Relaxed surfaces of LaGa6 (P4/nbm)

Miller indices refer to the conventional cell with roughly a = 6.1 Å, c = 7.7 Å. A slab's termination, or an adsorbate's site, needn't be the most stable one. Unless it was free, the lattice is the bulk crystal's, which may come from another functional.

A (201) slab (36 Ga and 6 La atoms), relaxed in r2SCAN with the first 14 atoms held:
42
Lattice="6.0836 0 0 0 16.534 0 0 0 22.4" pbc="T T F"
Ga 2.929 7.397 10.648
Ga 3.155 15.664 10.648
Ga 1.521 3.199 10.745
Ga 4.563 11.466 10.745
Ga 5.97 7.314 10.859
Ga 0.113 15.581 10.859
La 4.563 4.35 11.2
La 1.521 12.617 11.2
Ga 5.97 1.386 11.541
Ga 0.113 9.653 11.541
Ga 1.521 5.5 11.655
Ga 4.563 13.767 11.655
Ga 2.929 1.303 11.752
Ga 3.155 9.57 11.752
Ga 4.521 4.301 7.997
Ga 1.563 12.568 7.997
Ga 3.302 0.216 8.195
Ga 2.782 8.483 8.195
Ga 5.802 0.216 8.398
La 1.509 5.531 8.409
Ga 0.281 8.483 8.398
La 4.575 13.798 8.409
Ga 0.176 2.622 8.529
Ga 2.773 2.605 8.461
Ga 4.56 6.702 8.536
Ga 3.311 10.872 8.461
Ga 5.908 10.889 8.529
Ga 1.524 14.969 8.536
Ga 4.56 1.997 13.864
Ga 0.176 6.078 13.871
Ga 2.773 6.094 13.939
Ga 1.524 10.264 13.864
Ga 5.908 14.345 13.871
Ga 3.311 14.361 13.939
Ga 0.281 0.216 14.002
La 1.509 3.168 13.991
Ga 5.802 8.483 14.002
La 4.575 11.435 13.991
Ga 2.782 0.217 14.205
Ga 3.302 8.484 14.205
Ga 4.521 4.398 14.403
Ga 1.563 12.665 14.403

A (201) slab with O added as an adsorbate (36 Ga, 6 La and 1 O atoms), relaxed in r2SCAN with the first 22 atoms held:
43
Lattice="6.0836 0 0 0 16.534 0 0 0 22.4" pbc="T T F"
Ga 4.521 4.301 6.747
Ga 1.563 12.568 6.747
Ga 3.302 0.216 6.945
Ga 2.782 8.483 6.945
Ga 5.802 0.216 7.148
Ga 0.281 8.483 7.148
Ga 2.773 2.605 7.211
La 1.509 5.531 7.159
Ga 3.311 10.872 7.211
La 4.575 13.798 7.159
Ga 0.176 2.622 7.279
Ga 4.56 6.702 7.286
Ga 5.908 10.889 7.279
Ga 1.524 14.969 7.286
Ga 2.929 7.397 9.398
Ga 3.155 15.664 9.398
Ga 1.521 3.199 9.495
Ga 4.563 11.466 9.495
Ga 5.97 7.314 9.609
Ga 0.113 15.581 9.609
La 4.563 4.35 9.95
La 1.521 12.617 9.95
Ga 0.24 9.741 9.944
Ga 3.281 1.515 10.006
Ga 5.83 1.494 9.965
Ga 2.835 9.762 10.01
Ga 1.533 5.497 10.418
Ga 4.55 13.761 10.383
Ga 2.783 0.111 12.316
Ga 1.513 10.334 12.264
Ga 0.267 0.131 12.357
Ga 4.565 1.895 12.513
Ga 3.043 8.311 12.511
La 1.522 3.044 12.614
Ga 0.023 8.317 12.564
Ga 3.296 14.277 12.62
Ga 5.855 14.284 12.617
Ga 0.223 5.893 12.705
Ga 2.803 5.895 12.7
La 4.568 11.353 12.747
Ga 4.552 4.236 13.183
Ga 1.532 12.613 13.195
O 4.56 9.127 13.302

A (201) slab (36 Ga and 6 La atoms), relaxed in r2SCAN with the first 22 atoms held:
42
Lattice="6.0836 0 0 0 16.534 0 0 0 22.4" pbc="T T F"
Ga 4.521 4.301 6.747
Ga 1.563 12.568 6.747
Ga 3.302 0.216 6.945
Ga 2.782 8.483 6.945
Ga 5.802 0.216 7.148
Ga 0.281 8.483 7.148
Ga 2.773 2.605 7.211
La 1.509 5.531 7.159
Ga 3.311 10.872 7.211
La 4.575 13.798 7.159
Ga 0.176 2.622 7.279
Ga 4.56 6.702 7.286
Ga 5.908 10.889 7.279
Ga 1.524 14.969 7.286
Ga 2.929 7.397 9.398
Ga 3.155 15.664 9.398
Ga 1.521 3.199 9.495
Ga 4.563 11.466 9.495
Ga 5.97 7.314 9.609
Ga 0.113 15.581 9.609
La 4.563 4.35 9.95
La 1.521 12.617 9.95
Ga 3.282 1.518 10.01
Ga 5.833 1.496 9.98
Ga 0.25 9.763 9.985
Ga 2.803 9.784 10.019
Ga 1.533 5.493 10.393
Ga 4.551 13.76 10.391
Ga 2.787 0.135 12.323
Ga 3.295 8.404 12.334
Ga 0.26 0.155 12.36
Ga 5.824 8.423 12.372
Ga 4.565 1.941 12.526
Ga 1.518 10.209 12.536
La 1.519 3.109 12.632
La 4.564 11.38 12.634
Ga 5.865 14.294 12.649
Ga 0.216 6.025 12.65
Ga 2.794 6.022 12.66
Ga 3.29 14.292 12.656
Ga 4.547 4.31 13.13
Ga 1.535 12.583 13.125
